Relaxed structures: P-4m2 InGaAs2(100) [zincblende (110)] on P-3m1 Mg3Sb2(0001)

4 cells of InGaAs2(100) on 5 of Mg3Sb2(0001), with [010] along [1-100]; the film is strained by −3.9% and −4.4% in the plane and +3.0% along its normal. The learned potential PET-MAD placed the film on the substrate, for up to three pairs of terminations. DFT then relaxed up to 6 Å on each side of the interface, with the rest of the substrate held and the rest of the film rigid, and the same atoms of each slab alone.

The interface (48 As, 24 Ga, 24 In, 60 Mg and 40 Sb atoms), relaxed in r2SCAN+rVV10:
196
Lattice="0 7.8965 0 -11.3976 -3.9483 0 0 0 67.2" pbc="T T F"
Mg -9.12 -2.626 7.317
Mg -6.841 1.322 7.317
Mg -2.282 1.322 7.317
Mg -4.561 5.27 7.317
Mg -0.002 5.27 7.317
Sb -6.84 -1.31 8.029
Sb -9.12 2.638 8.029
Sb -4.561 2.638 8.029
Sb -0.002 2.638 8.029
Sb -2.281 6.586 8.029
Mg -11.39 -3.945 9.765
Mg -9.11 0.003 9.765
Mg -4.551 0.003 9.765
Mg -6.831 3.952 9.765
Mg -2.272 3.952 9.765
Sb -9.117 -2.633 11.354
Sb -6.838 1.315 11.354
Sb -2.279 1.315 11.354
Sb -4.558 5.263 11.354
Sb 0.001 5.263 11.354
Mg -6.839 -1.316 12.359
Mg -9.118 2.632 12.359
Mg -4.559 2.632 12.359
Mg 0 2.632 12.359
Mg -2.28 6.58 12.359
Mg -9.118 -2.632 14.277
Mg -6.839 1.316 14.277
Mg -2.28 1.316 14.277
Mg -4.559 5.264 14.277
Mg 0 5.264 14.277
Sb -6.839 -1.316 15.282
Sb -9.118 2.632 15.282
Sb -4.559 2.632 15.282
Sb 0 2.632 15.282
Sb -2.28 6.58 15.282
Mg -9.118 0 16.92
Mg -4.559 0 16.92
Mg 0 0 16.92
Mg -6.839 3.948 16.92
Mg -2.28 3.948 16.92
Sb -9.118 -2.632 18.557
Sb -6.839 1.316 18.557
Sb -2.28 1.316 18.557
Sb -4.559 5.264 18.557
Sb 0 5.264 18.557
Mg -6.839 -1.316 19.563
Mg -9.118 2.632 19.563
Mg -4.559 2.632 19.563
Mg 0 2.632 19.563
Mg -2.28 6.58 19.563
Mg -9.118 -2.632 21.48
Mg -6.839 1.316 21.48
Mg -2.28 1.316 21.48
Mg -4.559 5.264 21.48
Mg 0 5.264 21.48
Sb -6.839 -1.316 22.485
Sb -9.118 2.632 22.485
Sb -4.559 2.632 22.485
Sb 0 2.632 22.485
Sb -2.28 6.58 22.485
Mg -9.118 0 24.123
Mg -4.559 0 24.123
Mg 0 0 24.123
Mg -6.839 3.948 24.123
Mg -2.28 3.948 24.123
Sb -9.118 -2.632 25.76
Sb -6.839 1.316 25.76
Sb -2.28 1.316 25.76
Sb -4.559 5.264 25.76
Sb 0 5.264 25.76
Mg -6.839 -1.316 26.766
Mg -9.118 2.632 26.766
Mg -4.559 2.632 26.766
Mg 0 2.632 26.766
Mg -2.28 6.58 26.766
Mg -9.118 -2.632 28.683
Mg -6.839 1.316 28.683
Mg -2.28 1.316 28.683
Mg -4.559 5.264 28.683
Mg 0 5.264 28.683
Sb -9.143 2.635 29.569
Sb -4.55 2.648 29.604
Sb -6.849 -1.373 29.685
Sb -2.247 6.585 29.73
Sb -0.031 2.627 29.832
Mg -6.987 3.884 31.088
Mg -9.018 0.008 31.318
Mg -2.467 3.908 31.272
Mg -4.276 0.124 31.47
Mg -10.974 3.957 31.465
Sb -6.712 1.327 32.432
Sb -10.633 1.547 33.118
Sb -4.09 5.503 33.132
Sb -9.008 -2.573 33.269
Sb -2.461 1.401 33.32
Mg -4.831 2.907 33.632
Mg -0.149 2.915 33.707
Mg -6.674 -1.084 33.831
Mg -1.652 6.65 34.093
Mg -8.062 2.808 34.346
In -4.079 1.239 36.006
In -10.027 -2.664 36.08
In -10.228 1.313 36.148
As -5.976 3.156 36.103
In -4.405 5.231 36.104
As -5.905 -0.596 36.217
As -0.339 3.226 36.257
As -0.384 7.281 36.279
As -8.451 -2.691 38.161
As -8.54 1.287 38.176
As -2.819 5.205 38.207
Ga -7.122 -0.665 38.304
As -2.863 1.296 38.298
Ga -7.089 3.205 38.307
Ga -1.438 3.224 38.4
Ga -1.478 7.224 38.402
In -9.937 -2.682 40.324
As -5.94 -0.71 40.435
In -9.976 1.288 40.354
In -4.344 1.279 40.411
As -5.929 3.27 40.441
In -4.281 5.23 40.352
As -0.178 3.241 40.465
As -0.204 7.21 40.46
As -8.556 -2.665 42.534
Ga -7.183 -0.692 42.535
As -8.556 1.283 42.534
As -2.857 1.283 42.534
Ga -7.183 3.256 42.535
Ga -1.484 3.256 42.535
As -2.857 5.231 42.534
Ga -1.484 7.204 42.535
In -10.019 -2.686 44.662
As -5.937 -0.71 44.663
In -10.019 1.263 44.662
In -4.32 1.263 44.662
As -5.937 3.238 44.663
As -0.238 3.238 44.663
In -4.32 5.211 44.662
As -0.238 7.186 44.663
As -8.556 -2.665 46.789
Ga -7.183 -0.692 46.79
As -8.556 1.283 46.789
As -2.857 1.283 46.789
Ga -7.183 3.256 46.79
Ga -1.484 3.256 46.79
As -2.857 5.231 46.789
Ga -1.484 7.204 46.79
In -10.019 -2.686 48.917
As -5.937 -0.71 48.917
In -10.019 1.263 48.917
In -4.32 1.263 48.917
As -5.937 3.238 48.917
As -0.238 3.238 48.917
In -4.32 5.211 48.917
As -0.238 7.186 48.917
As -8.556 -2.665 51.044
Ga -7.183 -0.692 51.045
As -8.556 1.283 51.044
As -2.857 1.283 51.044
Ga -7.183 3.256 51.045
Ga -1.484 3.256 51.045
As -2.857 5.231 51.044
Ga -1.484 7.204 51.045
In -10.019 -2.686 53.171
As -5.937 -0.71 53.172
In -10.019 1.263 53.171
In -4.32 1.263 53.171
As -5.937 3.238 53.172
As -0.238 3.238 53.172
In -4.32 5.211 53.171
As -0.238 7.186 53.172
As -8.595 -2.68 55.34
Ga -7.208 -0.707 55.254
As -8.595 1.268 55.34
As -2.896 1.268 55.34
Ga -7.208 3.241 55.254
Ga -1.51 3.241 55.254
As -2.896 5.216 55.34
Ga -1.51 7.189 55.254
As -5.921 -0.711 57.336
As -5.921 3.237 57.336
As -0.222 3.237 57.336
As -0.222 7.185 57.336
In -9.978 -2.685 57.592
In -9.978 1.263 57.592
In -4.279 1.263 57.592
In -4.279 5.212 57.592
Ga -7.582 -0.712 59.082
Ga -7.582 3.236 59.082
Ga -1.883 3.236 59.082
Ga -1.883 7.185 59.082
As -8.688 -2.687 59.909
As -8.688 1.262 59.909
As -2.989 1.262 59.909
As -2.989 5.21 59.909

The strained slab of P-4m2 InGaAs2(100) [zincblende (110)] alone (48 As, 24 Ga and 24 In atoms), relaxed in r2SCAN+rVV10:
96
Lattice="0 7.8965 0 -11.3976 -3.9483 0 0 0 38.4" pbc="T T F"
As -6.205 -0.699 7.201
As -6.206 3.249 7.201
As -0.506 3.249 7.201
As -0.506 7.197 7.201
In -10.435 -2.673 7.841
In -10.435 1.275 7.84
In -4.736 1.275 7.84
In -4.736 5.223 7.841
Ga -7.149 -0.698 9.483
Ga -7.149 3.25 9.483
Ga -1.45 3.25 9.483
Ga -1.45 7.198 9.483
As -8.549 -2.672 9.572
As -8.549 1.276 9.572
As -2.85 1.276 9.571
As -2.85 5.224 9.571
In -10.033 -2.673 11.704
As -5.968 -0.699 11.67
In -10.033 1.275 11.704
In -4.334 1.275 11.704
As -5.968 3.25 11.67
As -0.269 3.25 11.67
In -4.334 5.224 11.704
As -0.269 7.198 11.67
As -8.554 -2.667 13.816
Ga -7.181 -0.693 13.817
As -8.554 1.282 13.816
As -2.855 1.282 13.816
Ga -7.181 3.255 13.817
Ga -1.482 3.255 13.817
As -2.855 5.23 13.816
Ga -1.482 7.203 13.817
In -10.017 -2.687 15.943
As -5.934 -0.711 15.944
In -10.017 1.262 15.943
In -4.318 1.262 15.943
As -5.934 3.237 15.944
As -0.236 3.237 15.944
In -4.318 5.21 15.943
As -0.236 7.185 15.944
As -8.554 -2.667 18.071
Ga -7.181 -0.693 18.071
As -8.554 1.282 18.071
As -2.855 1.282 18.071
Ga -7.181 3.255 18.071
Ga -1.482 3.255 18.071
As -2.855 5.23 18.071
Ga -1.482 7.203 18.071
In -10.017 -2.687 20.198
As -5.934 -0.711 20.199
In -10.017 1.262 20.198
In -4.318 1.262 20.198
As -5.934 3.237 20.199
As -0.236 3.237 20.199
In -4.318 5.21 20.198
As -0.236 7.185 20.199
As -8.554 -2.667 22.326
Ga -7.181 -0.693 22.326
As -8.554 1.282 22.326
As -2.855 1.282 22.326
Ga -7.181 3.255 22.326
Ga -1.482 3.255 22.326
As -2.855 5.23 22.326
Ga -1.482 7.203 22.326
In -10.017 -2.687 24.453
As -5.934 -0.711 24.454
In -10.017 1.262 24.453
In -4.318 1.262 24.453
As -5.934 3.237 24.454
As -0.236 3.237 24.454
In -4.318 5.21 24.453
As -0.236 7.185 24.454
Ga -7.206 -0.708 26.535
Ga -7.206 3.24 26.535
Ga -1.507 3.24 26.535
Ga -1.507 7.188 26.535
As -8.592 -2.682 26.622
As -8.592 1.267 26.622
As -2.893 1.267 26.622
As -2.893 5.215 26.622
As -5.919 -0.712 28.617
As -5.919 3.236 28.617
As -0.22 3.236 28.617
As -0.22 7.184 28.617
In -9.975 -2.686 28.873
In -9.975 1.262 28.873
In -4.277 1.262 28.873
In -4.277 5.21 28.873
Ga -7.579 -0.713 30.363
Ga -7.579 3.235 30.363
Ga -1.881 3.235 30.363
Ga -1.881 7.183 30.363
As -8.685 -2.688 31.191
As -8.685 1.26 31.191
As -2.986 1.26 31.191
As -2.986 5.209 31.191

The interface (48 As, 24 Ga, 24 In, 60 Mg and 40 Sb atoms), relaxed in r2SCAN+rVV10:
196
Lattice="0 7.8965 0 -11.3976 -3.9483 0 0 0 67.2" pbc="T T F"
Mg -9.12 -2.626 7.346
Mg -6.841 1.322 7.346
Mg -2.282 1.322 7.346
Mg -4.561 5.27 7.346
Mg -0.002 5.27 7.346
Sb -6.84 -1.31 8.058
Sb -9.12 2.638 8.058
Sb -4.561 2.638 8.058
Sb -0.002 2.638 8.058
Sb -2.281 6.586 8.058
Mg -11.39 -3.945 9.794
Mg -9.11 0.003 9.794
Mg -4.551 0.003 9.794
Mg -6.831 3.952 9.794
Mg -2.272 3.952 9.794
Sb -9.117 -2.633 11.383
Sb -6.838 1.315 11.383
Sb -2.279 1.315 11.383
Sb -4.558 5.263 11.383
Sb 0.001 5.263 11.383
Mg -6.839 -1.316 12.389
Mg -9.118 2.632 12.389
Mg -4.559 2.632 12.389
Mg 0 2.632 12.389
Mg -2.28 6.58 12.389
Mg -9.118 -2.632 14.306
Mg -6.839 1.316 14.306
Mg -2.28 1.316 14.306
Mg -4.559 5.264 14.306
Mg 0 5.264 14.306
Sb -6.839 -1.316 15.312
Sb -9.118 2.632 15.312
Sb -4.559 2.632 15.312
Sb 0 2.632 15.312
Sb -2.28 6.58 15.312
Mg -9.118 0 16.949
Mg -4.559 0 16.949
Mg 0 0 16.949
Mg -6.839 3.948 16.949
Mg -2.28 3.948 16.949
Sb -9.118 -2.632 18.586
Sb -6.839 1.316 18.586
Sb -2.28 1.316 18.586
Sb -4.559 5.264 18.586
Sb 0 5.264 18.586
Mg -6.839 -1.316 19.592
Mg -9.118 2.632 19.592
Mg -4.559 2.632 19.592
Mg 0 2.632 19.592
Mg -2.28 6.58 19.592
Mg -9.118 -2.632 21.509
Mg -6.839 1.316 21.509
Mg -2.28 1.316 21.509
Mg -4.559 5.264 21.509
Mg 0 5.264 21.509
Sb -6.839 -1.316 22.515
Sb -9.118 2.632 22.515
Sb -4.559 2.632 22.515
Sb 0 2.632 22.515
Sb -2.28 6.58 22.515
Mg -9.118 0 24.152
Mg -4.559 0 24.152
Mg 0 0 24.152
Mg -6.839 3.948 24.152
Mg -2.28 3.948 24.152
Sb -9.118 -2.632 25.79
Sb -6.839 1.316 25.79
Sb -2.28 1.316 25.79
Sb -4.559 5.264 25.79
Sb 0 5.264 25.79
Mg -6.839 -1.316 26.795
Mg -9.118 2.632 26.795
Mg -4.559 2.632 26.795
Mg 0 2.632 26.795
Mg -2.28 6.58 26.795
Mg -9.118 -2.632 28.712
Mg -6.839 1.316 28.712
Mg -2.28 1.316 28.712
Mg -4.559 5.264 28.712
Mg 0 5.264 28.712
Sb -9.113 2.645 29.588
Sb -2.323 6.608 29.653
Sb -6.838 -1.354 29.757
Sb -4.544 2.642 29.785
Sb -0.012 2.583 29.793
Mg -0.014 7.769 30.998
Mg -7.049 3.906 31.257
Mg -8.892 0.099 31.388
Mg -2.178 4.132 31.371
Mg -4.2 0.238 31.718
Sb -11.193 1.45 32.541
Sb -6.87 1.467 32.896
Sb -3.842 5.593 33.23
Sb -8.748 -2.447 33.449
Mg -4.728 3.006 33.62
Mg -11.301 -1.054 33.69
Sb -2.306 1.469 33.681
Mg -9.142 2.7 33.938
Mg -6.351 -1.088 33.966
Mg -1.399 6.76 34.332
As -10.801 3.344 36.118
As -5.162 3.382 36.137
Ga -9.359 -2.529 36.21
As -10.794 -0.576 36.174
As -5.145 -0.449 36.163
Ga -3.628 1.474 36.187
Ga -3.875 5.408 36.205
Ga -9.616 1.363 36.811
As -8.081 -2.57 38.336
As -2.391 1.368 38.334
As -2.433 5.357 38.29
In -6.432 -0.601 38.363
In -6.421 3.376 38.368
In -0.813 3.374 38.357
In -0.758 7.289 38.394
As -8.041 1.394 38.577
Ga -9.306 -2.538 40.487
As -10.731 -0.589 40.492
As -4.994 -0.589 40.514
Ga -3.608 1.383 40.494
As -10.697 3.388 40.519
As -4.975 3.37 40.511
Ga -3.596 5.348 40.482
Ga -9.377 1.388 40.602
As -8.081 -2.551 42.643
In -6.464 -0.575 42.642
As -8.081 1.398 42.643
As -2.382 1.398 42.643
In -6.464 3.373 42.642
In -0.765 3.373 42.642
As -2.382 5.346 42.643
In -0.765 7.321 42.642
Ga -9.327 -2.569 44.77
As -10.7 -0.595 44.77
As -5.001 -0.595 44.77
Ga -9.327 1.38 44.77
Ga -3.628 1.38 44.77
As -10.7 3.353 44.77
As -5.001 3.353 44.77
Ga -3.628 5.328 44.77
As -8.081 -2.551 46.898
In -6.464 -0.575 46.897
As -8.081 1.398 46.898
As -2.382 1.398 46.898
In -6.464 3.373 46.897
In -0.765 3.373 46.897
As -2.382 5.346 46.898
In -0.765 7.321 46.897
Ga -9.327 -2.569 49.025
As -10.7 -0.595 49.024
As -5.001 -0.595 49.024
Ga -9.327 1.38 49.025
Ga -3.628 1.38 49.025
As -10.7 3.353 49.024
As -5.001 3.353 49.024
Ga -3.628 5.328 49.025
As -8.081 -2.551 51.153
In -6.464 -0.575 51.152
As -8.081 1.398 51.153
As -2.382 1.398 51.153
In -6.464 3.373 51.152
In -0.765 3.373 51.152
As -2.382 5.346 51.153
In -0.765 7.321 51.152
Ga -9.327 -2.569 53.28
As -10.7 -0.595 53.279
As -5.001 -0.595 53.279
Ga -9.327 1.38 53.28
Ga -3.628 1.38 53.28
As -10.7 3.353 53.279
As -5.001 3.353 53.279
Ga -3.628 5.328 53.28
As -8.101 -2.564 55.417
In -6.47 -0.589 55.386
As -8.101 1.384 55.417
As -2.402 1.384 55.417
In -6.47 3.359 55.386
In -0.771 3.359 55.386
As -2.402 5.332 55.417
In -0.771 7.307 55.386
As -10.692 -0.587 57.523
As -4.994 -0.587 57.523
As -10.692 3.361 57.523
As -4.994 3.361 57.523
Ga -9.299 -2.561 57.602
Ga -9.299 1.387 57.602
Ga -3.6 1.387 57.602
Ga -3.6 5.335 57.602
In -6.889 -0.585 59.235
In -6.889 3.363 59.235
In -1.19 3.363 59.235
In -1.19 7.311 59.235
As -8.353 -2.559 59.886
As -8.353 1.389 59.886
As -2.654 1.389 59.886
As -2.654 5.338 59.886

The strained slab of P-4m2 InGaAs2(100) [zincblende (110)] alone (48 As, 24 Ga and 24 In atoms), relaxed in r2SCAN+rVV10:
96
Lattice="0 7.8965 0 -11.3976 -3.9483 0 0 0 38.4" pbc="T T F"
As -10.838 -0.587 7.205
As -5.14 -0.587 7.205
As -10.839 3.361 7.204
As -5.139 3.361 7.205
Ga -9.735 -2.562 8.042
Ga -9.735 1.387 8.042
Ga -4.036 1.387 8.042
Ga -4.037 5.336 8.042
In -6.43 -0.587 9.52
In -6.43 3.362 9.52
In -0.731 3.362 9.52
In -0.731 7.31 9.519
As -8.066 -2.561 9.782
As -8.066 1.388 9.782
As -2.367 1.388 9.782
As -2.367 5.335 9.782
As -10.746 -0.587 11.766
As -5.047 -0.587 11.766
As -10.746 3.361 11.766
As -5.047 3.361 11.766
Ga -9.357 -2.562 11.87
Ga -9.357 1.387 11.87
Ga -3.658 1.387 11.87
Ga -3.658 5.335 11.87
As -8.09 -2.555 13.949
In -6.473 -0.58 13.948
As -8.09 1.393 13.949
As -2.391 1.393 13.949
In -6.473 3.369 13.948
In -0.775 3.369 13.948
As -2.391 5.342 13.949
In -0.775 7.317 13.948
Ga -9.336 -2.573 16.077
As -10.709 -0.6 16.076
As -5.01 -0.6 16.076
Ga -9.336 1.375 16.077
Ga -3.637 1.375 16.077
As -10.709 3.349 16.076
As -5.01 3.349 16.076
Ga -3.637 5.324 16.077
As -8.09 -2.555 18.204
In -6.473 -0.58 18.203
As -8.09 1.393 18.204
As -2.391 1.393 18.204
In -6.473 3.369 18.203
In -0.775 3.369 18.203
As -2.391 5.342 18.204
In -0.775 7.317 18.203
Ga -9.336 -2.573 20.331
As -10.709 -0.6 20.331
As -5.01 -0.6 20.331
Ga -9.336 1.375 20.331
Ga -3.637 1.375 20.331
As -10.709 3.349 20.331
As -5.01 3.349 20.331
Ga -3.637 5.324 20.331
As -8.09 -2.555 22.459
In -6.473 -0.58 22.458
As -8.09 1.393 22.459
As -2.391 1.393 22.459
In -6.473 3.369 22.458
In -0.775 3.369 22.458
As -2.391 5.342 22.459
In -0.775 7.317 22.458
Ga -9.336 -2.573 24.586
As -10.709 -0.6 24.585
As -5.01 -0.6 24.585
Ga -9.336 1.375 24.586
Ga -3.637 1.375 24.586
As -10.709 3.349 24.585
As -5.01 3.349 24.585
Ga -3.637 5.324 24.586
As -8.11 -2.569 26.723
In -6.479 -0.594 26.692
As -8.11 1.379 26.723
As -2.411 1.379 26.723
In -6.479 3.355 26.692
In -0.78 3.355 26.692
As -2.411 5.328 26.723
In -0.78 7.303 26.692
As -10.702 -0.592 28.829
As -5.003 -0.592 28.829
As -10.702 3.357 28.829
As -5.003 3.357 28.829
Ga -9.308 -2.565 28.908
Ga -9.308 1.383 28.908
Ga -3.609 1.383 28.908
Ga -3.609 5.331 28.908
In -6.899 -0.59 30.541
In -6.899 3.359 30.541
In -1.2 3.359 30.541
In -1.2 7.307 30.541
As -8.362 -2.563 31.192
As -8.362 1.385 31.192
As -2.664 1.385 31.192
As -2.664 5.333 31.192
